Relaxed structures from a DFT study of the CsCl-type RuAl(110) / 11 atomic planes of Ta-terminated rock-salt TaN(111) / CsCl-type RuAl(110) junction

They can include metastable forms and reference structures, such as a clean host or a free molecule. Learned potentials proposed many of the starting structures, and made any amorphous part.

The stack (Al80N60Ru80Ta72), relaxed in r2SCAN under constraints:
292
Lattice="6.05 0 0 0 16.6345 0 0 0 48" pbc="T T F"
Al 1.512 0 6.5
Al 4.537 0 6.5
Ru 0 2.079 6.5
Ru 3.025 2.079 6.5
Al 1.512 4.159 6.5
Al 4.537 4.159 6.5
Ru 0 6.238 6.5
Ru 3.025 6.238 6.5
Al 1.512 8.317 6.5
Al 4.537 8.317 6.5
Ru 0 10.397 6.5
Ru 3.025 10.397 6.5
Al 1.512 12.476 6.5
Al 4.537 12.476 6.5
Ru 0 14.555 6.5
Ru 3.025 14.555 6.5
Ru 0 0 8.607
Ru 3.025 0 8.607
Al 1.512 2.079 8.607
Al 4.537 2.079 8.607
Ru 0 4.159 8.607
Ru 3.025 4.159 8.607
Al 1.512 6.238 8.607
Al 4.537 6.238 8.607
Ru 0 8.317 8.607
Ru 3.025 8.317 8.607
Al 1.512 10.397 8.607
Al 4.537 10.397 8.607
Ru 0 12.476 8.607
Ru 3.025 12.476 8.607
Al 1.512 14.555 8.607
Al 4.537 14.555 8.607
Al 1.481 0.002 10.708
Al 4.506 0.002 10.708
Ru 0.004 2.077 10.722
Ru 3.029 2.077 10.722
Al 1.549 4.15 10.692
Al 4.574 4.15 10.692
Ru 0.047 6.234 10.682
Ru 3.072 6.234 10.682
Al 1.542 8.322 10.684
Al 4.567 8.322 10.684
Ru 3.017 10.398 10.722
Ru 6.042 10.398 10.722
Al 1.473 12.475 10.706
Al 4.498 12.475 10.706
Ru 2.978 14.555 10.702
Ru 6.003 14.555 10.702
Ru 0.1 4.167 12.81
Ru 3.125 4.167 12.81
Al 1.629 6.235 12.757
Al 4.654 6.235 12.757
Ru 0.078 8.312 12.798
Ru 3.103 8.313 12.798
Ru 2.922 12.484 12.835
Ru 5.947 12.484 12.835
Al 1.4 14.559 12.81
Al 4.425 14.559 12.81
Ru 2.94 16.627 12.836
Ru 5.965 16.627 12.836
Al 1.517 2.074 12.856
Al 4.542 2.074 12.856
Al 1.484 10.413 12.852
Al 4.509 10.413 12.852
Al 1.744 4.178 14.802
Al 4.769 4.178 14.802
Al 1.696 8.312 14.777
Al 4.721 8.312 14.777
Al 1.277 12.555 14.848
Al 4.302 12.555 14.848
Al 1.313 16.591 14.855
Al 4.338 16.591 14.855
Ru 0.38 6.242 15.062
Ru 3.405 6.242 15.063
Ru 2.718 14.562 15.104
Ru 5.743 14.562 15.104
Ru 0.015 2.071 15.159
Ru 3.04 2.072 15.159
Ru 2.931 10.443 15.161
Ru 5.956 10.443 15.161
Ta 0.745 3.392 17.248
Ta 3.77 3.392 17.248
Ta 2.153 6.108 17.173
Ta 5.178 6.108 17.173
Ta 0.749 9.035 17.236
Ta 3.774 9.035 17.236
Ta 2.453 11.866 17.23
Ta 5.478 11.866 17.23
Ta 2.427 0.569 17.295
Ta 5.452 0.569 17.295
Ta 0.982 14.605 17.302
Ta 4.007 14.605 17.302
N 2.263 7.907 18.29
N 5.288 7.907 18.289
N 2.28 2.391 18.438
N 5.305 2.391 18.438
N 0.683 5.322 18.547
N 3.708 5.322 18.547
N 0.926 11.1 18.538
N 3.951 11.1 18.538
N 2.463 13.631 18.569
N 5.488 13.631 18.569
N 0.855 16.455 18.759
N 3.88 16.455 18.759
Ta 2.406 9.878 19.535
Ta 5.431 9.878 19.535
Ta 2.24 4.274 19.729
Ta 5.265 4.274 19.729
Ta 0.746 7.31 19.734
Ta 3.772 7.31 19.734
Ta 0.803 1.871 19.918
Ta 3.828 1.871 19.918
Ta 0.918 12.903 19.965
Ta 3.943 12.903 19.965
Ta 2.334 15.391 19.962
Ta 5.359 15.391 19.962
N 2.26 6.208 20.829
N 5.285 6.208 20.829
N 2.42 11.592 20.841
N 5.445 11.592 20.841
N 0.885 9.216 20.958
N 3.91 9.216 20.958
N 2.305 0.84 21.062
N 5.33 0.84 21.062
N 0.738 3.81 21.216
N 3.763 3.81 21.216
N 0.812 15.215 21.532
N 3.837 15.215 21.532
Ta 2.381 8.183 22.16
Ta 5.406 8.183 22.16
Ta 0.771 5.787 22.34
Ta 3.796 5.787 22.34
Ta 2.28 2.796 22.413
Ta 5.305 2.796 22.413
Ta 0.895 11.293 22.37
Ta 3.92 11.293 22.37
Ta 2.32 13.996 22.5
Ta 5.345 13.996 22.5
Ta 0.785 0.41 22.588
Ta 3.81 0.41 22.588
N 2.399 10.023 23.264
N 5.424 10.023 23.264
N 2.281 4.73 23.483
N 5.306 4.73 23.483
N 0.87 7.735 23.647
N 3.895 7.735 23.647
N 2.298 16.019 23.736
N 5.323 16.019 23.736
N 0.763 2.442 23.946
N 3.788 2.442 23.946
N 0.807 13.718 24.053
N 3.832 13.718 24.053
Ta 2.368 6.728 24.82
Ta 5.393 6.728 24.82
Ta 0.887 9.768 24.832
Ta 3.912 9.768 24.832
Ta 2.322 12.443 24.941
Ta 5.347 12.443 24.941
Ta 2.275 1.347 25.036
Ta 5.3 1.347 25.036
Ta 0.777 4.362 25.018
Ta 3.802 4.362 25.018
Ta 0.78 15.522 25.189
Ta 3.805 15.522 25.189
N 2.407 8.567 25.832
N 5.432 8.567 25.832
N 2.274 3.372 26.294
N 5.299 3.372 26.294
N 2.297 14.442 26.325
N 5.322 14.442 26.325
N 0.882 6.301 26.359
N 3.907 6.301 26.359
N 0.817 12.119 26.466
N 3.842 12.119 26.466
N 0.748 0.994 26.553
N 3.773 0.995 26.553
Ta 0.898 8.425 27.395
Ta 3.923 8.425 27.395
Ta 2.333 10.867 27.383
Ta 5.358 10.867 27.383
Ta 2.402 5.293 27.505
Ta 5.427 5.293 27.505
Ta 2.252 16.416 27.509
Ta 5.277 16.416 27.509
Ta 0.784 13.842 27.738
Ta 3.809 13.842 27.738
Ta 0.75 2.796 27.786
Ta 3.775 2.796 27.786
N 2.458 7.374 28.64
N 5.483 7.374 28.64
N 0.872 10.167 28.825
N 3.897 10.167 28.825
N 2.302 12.704 28.78
N 5.327 12.704 28.78
N 2.242 1.664 28.867
N 5.267 1.664 28.867
N 0.697 15.752 28.927
N 3.722 15.752 28.927
N 0.894 4.786 28.988
N 3.919 4.786 28.988
Ta 2.41 3.683 30.075
Ta 5.435 3.683 30.075
Ta 0.991 6.584 30.073
Ta 4.016 6.584 30.072
Ta 2.433 9.215 30.084
Ta 5.458 9.215 30.084
Ta 0.757 11.993 30.13
Ta 3.781 11.993 30.13
Ta 2.177 14.678 30.119
Ta 5.202 14.678 30.119
Ta 0.717 0.88 30.174
Ta 3.742 0.88 30.174
Ru 0.171 2.258 32.213
Ru 3.196 2.258 32.213
Ru 2.754 6.437 32.197
Ru 5.779 6.437 32.197
Ru 0.051 10.564 32.201
Ru 3.076 10.564 32.201
Ru 0.423 14.731 32.305
Ru 3.448 14.731 32.305
Al 1.859 0.125 32.536
Al 4.884 0.125 32.536
Al 1.377 8.472 32.534
Al 4.402 8.472 32.534
Al 1.431 4.381 32.551
Al 4.456 4.381 32.551
Al 1.817 12.697 32.557
Al 4.842 12.697 32.557
Ru 0.211 0.195 34.542
Ru 3.236 0.195 34.542
Al 1.642 2.275 34.507
Al 4.667 2.275 34.507
Ru 0.025 4.375 34.541
Ru 3.05 4.375 34.541
Ru 0.001 8.497 34.534
Ru 3.026 8.497 34.534
Al 1.603 10.584 34.511
Al 4.628 10.584 34.511
Al 1.51 6.439 34.566
Al 4.535 6.439 34.566
Ru 0.192 12.671 34.554
Ru 3.217 12.671 34.554
Al 1.734 14.75 34.577
Al 4.759 14.75 34.577
Ru 0.114 2.284 36.637
Ru 3.139 2.284 36.637
Ru 0.102 10.586 36.639
Ru 3.127 10.586 36.639
Al 1.66 0.203 36.662
Al 4.685 0.203 36.662
Al 1.591 4.356 36.666
Al 4.616 4.356 36.666
Ru 0.063 6.439 36.666
Ru 3.088 6.439 36.666
Al 1.582 8.516 36.662
Al 4.607 8.516 36.662
Al 1.652 12.665 36.669
Al 4.677 12.665 36.669
Ru 0.156 14.752 36.67
Ru 3.181 14.752 36.67
Ru 0.109 0.196 38.754
Ru 3.134 0.196 38.754
Al 1.622 2.275 38.754
Al 4.647 2.275 38.754
Ru 0.109 4.355 38.754
Ru 3.134 4.355 38.754
Al 1.622 6.434 38.754
Al 4.647 6.434 38.754
Ru 0.109 8.513 38.754
Ru 3.134 8.513 38.754
Al 1.622 10.593 38.754
Al 4.647 10.593 38.754
Ru 0.109 12.672 38.754
Ru 3.134 12.672 38.754
Al 1.622 14.751 38.754
Al 4.647 14.751 38.754
Al 1.622 0.196 40.86
Al 4.647 0.196 40.86
Ru 0.109 2.275 40.86
Ru 3.134 2.275 40.86
Al 1.622 4.355 40.86
Al 4.647 4.355 40.86
Ru 0.109 6.434 40.86
Ru 3.134 6.434 40.86
Al 1.622 8.513 40.86
Al 4.647 8.513 40.86
Ru 0.109 10.593 40.86
Ru 3.134 10.593 40.86
Al 1.622 12.672 40.86
Al 4.647 12.672 40.86
Ru 0.109 14.751 40.86
Ru 3.134 14.751 40.86

The stack (Al80N60Ru80Ta72), relaxed in r2SCAN under constraints:
292
Lattice="6.05 0 0 0 16.6345 0 0 0 48" pbc="T T F"
Al 1.512 0 6.5
Al 4.537 0 6.5
Ru 0 2.079 6.5
Ru 3.025 2.079 6.5
Al 1.512 4.159 6.5
Al 4.537 4.159 6.5
Ru 0 6.238 6.5
Ru 3.025 6.238 6.5
Al 1.512 8.317 6.5
Al 4.537 8.317 6.5
Ru 0 10.397 6.5
Ru 3.025 10.397 6.5
Al 1.512 12.476 6.5
Al 4.537 12.476 6.5
Ru 0 14.555 6.5
Ru 3.025 14.555 6.5
Ru 0 0 8.607
Ru 3.025 0 8.607
Al 1.512 2.079 8.607
Al 4.537 2.079 8.607
Ru 0 4.159 8.607
Ru 3.025 4.159 8.607
Al 1.512 6.238 8.607
Al 4.537 6.238 8.607
Ru 0 8.317 8.607
Ru 3.025 8.317 8.607
Al 1.512 10.397 8.607
Al 4.537 10.397 8.607
Ru 0 12.476 8.607
Ru 3.025 12.476 8.607
Al 1.512 14.555 8.607
Al 4.537 14.555 8.607
Al 1.551 -0.001 10.706
Al 4.576 -0.001 10.706
Ru 0.047 2.079 10.702
Ru 3.072 2.079 10.702
Al 1.544 4.16 10.708
Al 4.569 4.16 10.708
Ru 3.021 6.236 10.722
Ru 6.046 6.236 10.722
Al 1.476 8.309 10.691
Al 4.501 8.309 10.691
Ru 2.978 10.394 10.682
Ru 6.003 10.394 10.682
Al 1.483 12.482 10.685
Al 4.508 12.482 10.685
Ru 0.007 14.557 10.722
Ru 3.032 14.557 10.722
Ru 0.103 0.008 12.835
Ru 3.128 0.008 12.835
Al 1.626 2.083 12.808
Al 4.651 2.083 12.808
Ru 0.086 4.153 12.836
Ru 3.111 4.153 12.836
Ru 2.925 8.327 12.809
Ru 5.95 8.327 12.809
Al 1.395 10.395 12.757
Al 4.42 10.395 12.757
Ru 2.947 12.473 12.8
Ru 5.972 12.473 12.8
Al 1.509 6.234 12.854
Al 4.534 6.234 12.854
Al 1.541 14.572 12.852
Al 4.566 14.572 12.852
Al 1.749 0.079 14.847
Al 4.774 0.079 14.847
Al 1.282 8.338 14.8
Al 4.307 8.338 14.8
Al 1.327 12.472 14.781
Al 4.352 12.472 14.781
Al 1.714 4.115 14.855
Al 4.739 4.115 14.855
Ru 0.309 2.085 15.1
Ru 3.334 2.085 15.1
Ru 2.642 10.402 15.057
Ru 5.667 10.402 15.057
Ru 3.011 6.231 15.157
Ru 6.036 6.231 15.157
Ru 0.092 14.601 15.163
Ru 3.117 14.601 15.163
Ta 0.865 10.278 17.171
Ta 3.89 10.278 17.171
Ta 2.274 13.205 17.242
Ta 5.299 13.205 17.242
Ta 0.579 16.029 17.233
Ta 3.604 16.029 17.233
Ta 2.046 2.126 17.298
Ta 5.071 2.126 17.298
Ta 0.591 4.717 17.291
Ta 3.616 4.717 17.291
Ta 2.264 7.544 17.252
Ta 5.289 7.544 17.252
N 0.756 12.071 18.298
N 3.781 12.071 18.298
N 0.73 6.531 18.425
N 3.755 6.531 18.425
N 2.329 9.5 18.537
N 5.354 9.5 18.537
N 2.107 15.269 18.544
N 5.132 15.269 18.544
N 0.571 1.159 18.572
N 3.596 1.159 18.572
N 2.166 3.958 18.756
N 5.191 3.958 18.756
Ta 0.625 14.049 19.541
Ta 3.65 14.049 19.541
Ta 0.772 8.436 19.697
Ta 3.797 8.436 19.697
Ta 2.273 11.477 19.754
Ta 5.298 11.477 19.754
Ta 2.204 6.015 19.901
Ta 5.229 6.015 19.901
Ta 2.12 0.43 19.973
Ta 5.145 0.43 19.973
Ta 0.693 2.902 19.976
Ta 3.718 2.902 19.976
N 0.749 10.347 20.816
N 3.774 10.347 20.816
N 0.624 15.762 20.854
N 3.649 15.762 20.854
N 0.707 4.991 21.048
N 3.732 4.991 21.048
N 2.153 13.407 20.965
N 5.178 13.407 20.965
N 2.264 7.95 21.179
N 5.289 7.95 21.179
N 2.216 2.729 21.546
N 5.241 2.729 21.546
Ta 0.661 12.359 22.145
Ta 3.686 12.359 22.145
Ta 2.235 9.947 22.319
Ta 5.26 9.947 22.319
Ta 0.72 6.941 22.393
Ta 3.745 6.941 22.393
Ta 2.158 15.462 22.384
Ta 5.183 15.462 22.384
Ta 0.716 1.519 22.53
Ta 3.741 1.519 22.53
Ta 2.225 4.563 22.582
Ta 5.25 4.563 22.582
N 0.664 14.185 23.271
N 3.689 14.185 23.271
N 0.701 8.877 23.446
N 3.726 8.877 23.446
N 2.184 11.893 23.62
N 5.209 11.893 23.62
N 0.726 3.549 23.747
N 3.751 3.549 23.747
N 2.21 6.566 23.921
N 5.235 6.566 23.921
N 2.247 1.259 24.097
N 5.272 1.259 24.097
Ta 0.686 10.881 24.786
Ta 3.71 10.881 24.786
Ta 2.195 13.923 24.837
Ta 5.22 13.923 24.837
Ta 0.676 5.496 25.048
Ta 3.701 5.496 25.048
Ta 2.19 8.502 24.975
Ta 5.215 8.502 24.975
Ta 0.753 16.616 24.983
Ta 3.777 16.616 24.983
Ta 2.249 3.085 25.222
Ta 5.274 3.085 25.222
N 0.694 12.715 25.822
N 3.719 12.715 25.822
N 0.646 7.493 26.188
N 3.671 7.493 26.188
N 2.204 10.453 26.319
N 5.229 10.453 26.319
N 0.758 2.037 26.402
N 3.783 2.037 26.402
N 2.287 16.315 26.512
N 5.312 16.316 26.512
N 2.162 5.096 26.552
N 5.187 5.096 26.552
Ta 2.218 12.541 27.391
Ta 5.243 12.541 27.391
Ta 0.79 15.014 27.395
Ta 3.815 15.014 27.394
Ta 0.706 9.428 27.466
Ta 3.731 9.428 27.466
Ta 0.638 3.966 27.613
Ta 3.663 3.966 27.613
Ta 2.139 7.008 27.67
Ta 5.164 7.008 27.67
Ta 2.286 1.394 27.826
Ta 5.311 1.394 27.826
N 0.745 11.485 28.611
N 3.77 11.485 28.611
N 0.803 0.175 28.823
N 3.828 0.175 28.823
N 0.581 5.943 28.83
N 3.606 5.943 28.83
N 2.34 14.284 28.795
N 5.365 14.284 28.795
N 2.181 8.912 28.942
N 5.206 8.912 28.942
N 2.154 3.373 29.069
N 5.179 3.373 29.069
Ta 0.637 2.238 30.125
Ta 3.662 2.238 30.125
Ta 0.646 7.899 30.116
Ta 3.671 7.899 30.116
Ta 2.32 10.727 30.077
Ta 5.345 10.727 30.077
Ta 0.865 13.318 30.069
Ta 3.89 13.318 30.069
Ta 2.331 16.049 30.134
Ta 5.356 16.049 30.134
Ta 2.045 5.165 30.197
Ta 5.07 5.165 30.197
Ru 2.818 0.842 32.204
Ru 5.843 0.842 32.204
Ru 2.924 9.212 32.21
Ru 5.949 9.212 32.21
Ru 0.268 5.041 32.31
Ru 3.293 5.041 32.31
Ru 2.601 13.359 32.268
Ru 5.626 13.359 32.268
Al 1.196 11.329 32.513
Al 4.221 11.329 32.513
Al 1.161 15.365 32.52
Al 4.186 15.365 32.52
Al 1.583 2.972 32.586
Al 4.608 2.972 32.586
Al 1.629 7.105 32.568
Al 4.654 7.105 32.568
Al 1.369 0.872 34.515
Al 4.394 0.872 34.515
Al 1.401 9.209 34.513
Al 4.426 9.209 34.513
Ru 2.824 11.291 34.531
Ru 5.849 11.291 34.531
Ru 2.807 15.435 34.533
Ru 5.832 15.435 34.533
Ru 2.988 2.97 34.567
Ru 6.013 2.97 34.567
Al 1.515 5.048 34.611
Al 4.54 5.048 34.611
Ru 3.01 7.117 34.559
Ru 6.035 7.117 34.559
Al 1.284 13.36 34.559
Al 4.309 13.36 34.559
Ru 2.903 0.886 36.645
Ru 5.928 0.886 36.645
Ru 2.914 9.207 36.646
Ru 5.939 9.207 36.646
Al 1.427 2.961 36.683
Al 4.452 2.961 36.683
Ru 2.957 5.049 36.686
Ru 5.982 5.049 36.686
Al 1.434 7.134 36.677
Al 4.459 7.134 36.677
Al 1.366 11.283 36.66
Al 4.391 11.283 36.66
Ru 2.863 13.364 36.666
Ru 5.888 13.364 36.666
Al 1.359 15.444 36.661
Al 4.384 15.444 36.661
Al 1.398 0.888 38.761
Al 4.423 0.888 38.761
Ru 2.91 2.967 38.761
Ru 5.935 2.967 38.761
Al 1.398 5.047 38.761
Al 4.423 5.047 38.761
Ru 2.91 7.126 38.761
Ru 5.935 7.126 38.761
Al 1.398 9.205 38.761
Al 4.423 9.205 38.761
Ru 2.91 11.285 38.761
Ru 5.935 11.285 38.761
Al 1.398 13.364 38.761
Al 4.423 13.364 38.761
Ru 2.91 15.443 38.761
Ru 5.935 15.443 38.761
Ru 2.91 0.888 40.867
Ru 5.935 0.888 40.867
Al 1.398 2.967 40.867
Al 4.423 2.967 40.867
Ru 2.91 5.047 40.867
Ru 5.935 5.047 40.867
Al 1.398 7.126 40.867
Al 4.423 7.126 40.867
Ru 2.91 9.205 40.867
Ru 5.935 9.205 40.867
Al 1.398 11.285 40.867
Al 4.423 11.285 40.867
Ru 2.91 13.364 40.867
Ru 5.935 13.364 40.867
Al 1.398 15.443 40.867
Al 4.423 15.443 40.867

The stack (Al80N60Ru80Ta72), relaxed in r2SCAN under constraints:
292
Lattice="6.05 0 0 0 16.6345 0 0 0 48" pbc="T T F"
Al 1.512 0 6.5
Al 4.537 0 6.5
Ru 0 2.079 6.5
Ru 3.025 2.079 6.5
Al 1.512 4.159 6.5
Al 4.537 4.159 6.5
Ru 0 6.238 6.5
Ru 3.025 6.238 6.5
Al 1.512 8.317 6.5
Al 4.537 8.317 6.5
Ru 0 10.397 6.5
Ru 3.025 10.397 6.5
Al 1.512 12.476 6.5
Al 4.537 12.476 6.5
Ru 0 14.555 6.5
Ru 3.025 14.555 6.5
Ru 0 0 8.607
Ru 3.025 0 8.607
Al 1.512 2.079 8.607
Al 4.537 2.079 8.607
Ru 0 4.159 8.607
Ru 3.025 4.159 8.607
Al 1.512 6.238 8.607
Al 4.537 6.238 8.607
Ru 0 8.317 8.607
Ru 3.025 8.317 8.607
Al 1.512 10.397 8.607
Al 4.537 10.397 8.607
Ru 0 12.476 8.607
Ru 3.025 12.476 8.607
Al 1.512 14.555 8.607
Al 4.537 14.555 8.607
Ru 0.047 2.083 10.688
Ru 3.072 2.083 10.688
Al 1.551 4.164 10.694
Al 4.576 4.164 10.694
Ru 0.005 6.238 10.721
Ru 3.03 6.238 10.721
Al 1.481 8.315 10.696
Al 4.506 8.315 10.696
Ru 2.978 10.399 10.697
Ru 6.003 10.399 10.697
Al 1.474 12.48 10.704
Al 4.499 12.48 10.704
Ru 3.019 14.557 10.723
Ru 6.044 14.557 10.723
Al 1.543 16.631 10.689
Al 4.568 16.631 10.689
Ru 0.082 0.01 12.807
Ru 3.107 0.01 12.807
Al 1.626 2.082 12.776
Al 4.651 2.082 12.776
Ru 0.103 4.147 12.815
Ru 3.128 4.147 12.815
Ru 2.938 8.325 12.816
Ru 5.963 8.325 12.816
Al 1.4 10.397 12.804
Al 4.425 10.397 12.804
Ru 2.921 12.468 12.83
Ru 5.946 12.468 12.83
Al 1.523 6.237 12.85
Al 4.548 6.237 12.85
Al 1.488 14.545 12.854
Al 4.513 14.545 12.854
Al 1.701 0.014 14.791
Al 4.726 0.014 14.791
Al 1.749 4.128 14.81
Al 4.774 4.128 14.81
Al 1.311 8.356 14.818
Al 4.336 8.356 14.818
Al 1.274 12.397 14.84
Al 4.299 12.397 14.84
Ru 0.378 2.076 15.11
Ru 3.403 2.076 15.11
Ru 2.708 10.381 15.108
Ru 5.732 10.381 15.108
Ru 0.033 6.232 15.152
Ru 3.058 6.232 15.152
Ru 2.949 14.519 15.158
Ru 5.974 14.519 15.158
Ta 2.141 2.231 17.222
Ta 5.166 2.231 17.222
Ta 0.712 4.899 17.25
Ta 3.737 4.899 17.25
Ta 2.422 13.136 17.217
Ta 5.447 13.136 17.217
Ta 2.383 7.684 17.25
Ta 5.408 7.684 17.25
Ta 0.952 10.348 17.309
Ta 3.977 10.348 17.309
Ta 0.723 15.953 17.254
Ta 3.748 15.953 17.254
N 2.241 0.435 18.321
N 5.266 0.435 18.321
N 2.265 5.854 18.494
N 5.29 5.854 18.494
N 2.439 11.404 18.536
N 5.464 11.404 18.536
N 0.895 13.91 18.523
N 3.92 13.91 18.523
N 0.672 3.031 18.634
N 3.697 3.031 18.634
N 0.829 8.385 18.634
N 3.854 8.385 18.634
Ta 2.382 15.078 19.549
Ta 5.407 15.078 19.549
Ta 2.339 9.479 19.72
Ta 5.364 9.479 19.72
Ta 0.733 0.973 19.786
Ta 3.758 0.973 19.786
Ta 2.232 4.067 19.874
Ta 5.257 4.067 19.874
Ta 0.804 6.492 19.958
Ta 3.829 6.492 19.958
Ta 0.89 12.031 19.976
Ta 3.915 12.031 19.976
N 2.394 13.337 20.828
N 5.419 13.337 20.828
N 2.25 2.016 20.901
N 5.275 2.016 20.901
N 2.312 7.704 20.922
N 5.338 7.704 20.922
N 0.859 15.679 21.005
N 3.884 15.679 21.005
N 0.823 9.998 21.178
N 3.848 9.998 21.178
N 0.723 4.265 21.416
N 3.748 4.265 21.416
Ta 2.356 0.045 22.237
Ta 5.381 0.045 22.237
Ta 0.765 2.418 22.439
Ta 3.79 2.418 22.439
Ta 2.33 11.041 22.35
Ta 5.355 11.041 22.35
Ta 0.872 13.66 22.367
Ta 3.897 13.66 22.367
Ta 2.246 5.401 22.465
Ta 5.271 5.401 22.465
Ta 0.802 8.007 22.468
Ta 3.827 8.007 22.468
N 2.379 14.85 23.306
N 5.404 14.85 23.306
N 2.308 9.187 23.419
N 5.333 9.187 23.419
N 2.265 3.425 23.6
N 5.29 3.425 23.6
N 0.852 0.408 23.752
N 3.877 0.408 23.752
N 0.808 11.282 23.929
N 3.833 11.282 23.929
N 0.737 5.618 24.043
N 3.762 5.618 24.043
Ta 2.352 1.415 24.912
Ta 5.377 1.415 24.912
Ta 2.314 12.462 24.88
Ta 5.339 12.462 24.88
Ta 0.871 15.066 24.884
Ta 3.896 15.067 24.884
Ta 2.244 6.81 24.982
Ta 5.269 6.81 24.982
Ta 0.786 9.428 24.997
Ta 3.811 9.428 24.997
Ta 0.76 3.789 25.114
Ta 3.785 3.789 25.114
N 2.394 16.201 25.936
N 5.419 16.201 25.936
N 2.293 10.473 26.169
N 5.318 10.473 26.169
N 2.257 4.791 26.345
N 5.282 4.791 26.345
N 0.867 1.818 26.45
N 3.892 1.818 26.45
N 0.803 12.768 26.426
N 3.828 12.768 26.426
N 0.722 7.133 26.521
N 3.747 7.133 26.521
Ta 2.226 8.439 27.373
Ta 5.251 8.439 27.373
Ta 2.312 13.979 27.391
Ta 5.337 13.979 27.391
Ta 0.884 16.403 27.477
Ta 3.909 16.403 27.477
Ta 2.383 2.862 27.564
Ta 5.408 2.862 27.564
Ta 0.778 10.991 27.628
Ta 3.803 10.991 27.628
Ta 0.734 5.392 27.8
Ta 3.759 5.392 27.8
N 2.444 0.804 28.716
N 5.469 0.804 28.716
N 2.287 12.085 28.713
N 5.312 12.085 28.713
N 2.221 6.561 28.826
N 5.246 6.561 28.826
N 0.677 9.066 28.812
N 3.702 9.066 28.812
N 0.85 14.615 28.855
N 3.875 14.615 28.855
N 0.875 3.4 29.029
N 3.9 3.4 29.029
Ta 2.164 10.122 30.039
Ta 5.189 10.122 30.039
Ta 0.976 1.604 30.128
Ta 4 1.604 30.128
Ta 2.393 4.517 30.095
Ta 5.418 4.517 30.095
Ta 0.694 7.335 30.132
Ta 3.719 7.335 30.132
Ta 0.733 12.786 30.098
Ta 3.758 12.786 30.098
Ta 2.404 15.571 30.099
Ta 5.429 15.571 30.099
Ru 2.738 1.759 32.24
Ru 5.763 1.759 32.24
Ru 0.168 5.951 32.191
Ru 3.193 5.951 32.191
Ru 0.409 10.088 32.241
Ru 3.434 10.088 32.241
Ru 0.059 14.237 32.197
Ru 3.084 14.237 32.197
Al 1.843 8.073 32.509
Al 4.868 8.073 32.509
Al 1.805 12.113 32.531
Al 4.83 12.113 32.531
Al 1.368 16.342 32.54
Al 4.393 16.342 32.54
Al 1.415 3.821 32.558
Al 4.44 3.821 32.558
Ru 0.01 3.825 34.542
Ru 3.035 3.825 34.542
Al 1.629 5.925 34.495
Al 4.654 5.925 34.495
Ru 0.195 8.002 34.519
Ru 3.22 8.002 34.519
Al 1.716 10.073 34.545
Al 4.741 10.073 34.545
Ru 0.179 12.144 34.533
Ru 3.204 12.144 34.533
Al 1.593 14.232 34.499
Al 4.618 14.232 34.499
Ru 3.013 16.323 34.534
Ru 6.038 16.323 34.534
Al 1.49 1.753 34.573
Al 4.515 1.753 34.573
Ru 0.097 5.912 36.626
Ru 3.122 5.912 36.626
Al 1.643 7.989 36.645
Al 4.668 7.989 36.645
Ru 0.087 14.232 36.628
Ru 3.112 14.232 36.628
Ru 0.045 1.752 36.661
Ru 3.07 1.752 36.661
Al 1.573 3.838 36.66
Al 4.598 3.838 36.66
Ru 0.138 10.07 36.652
Ru 3.163 10.07 36.652
Al 1.636 12.155 36.653
Al 4.661 12.155 36.653
Al 1.566 16.305 36.655
Al 4.591 16.305 36.655
Al 1.604 1.756 38.742
Al 4.629 1.756 38.742
Ru 0.091 3.835 38.742
Ru 3.116 3.835 38.742
Al 1.604 5.914 38.742
Al 4.629 5.914 38.742
Ru 0.091 7.994 38.742
Ru 3.116 7.994 38.742
Al 1.604 10.073 38.742
Al 4.629 10.073 38.742
Ru 0.091 12.152 38.742
Ru 3.116 12.152 38.742
Al 1.604 14.232 38.742
Al 4.629 14.232 38.742
Ru 0.091 16.311 38.742
Ru 3.116 16.311 38.742
Ru 0.091 1.756 40.849
Ru 3.116 1.756 40.849
Al 1.604 3.835 40.849
Al 4.629 3.835 40.849
Ru 0.091 5.914 40.849
Ru 3.116 5.914 40.849
Al 1.604 7.994 40.849
Al 4.629 7.994 40.849
Ru 0.091 10.073 40.849
Ru 3.116 10.073 40.849
Al 1.604 12.152 40.849
Al 4.629 12.152 40.849
Ru 0.091 14.232 40.849
Ru 3.116 14.232 40.849
Al 1.604 16.311 40.849
Al 4.629 16.311 40.849
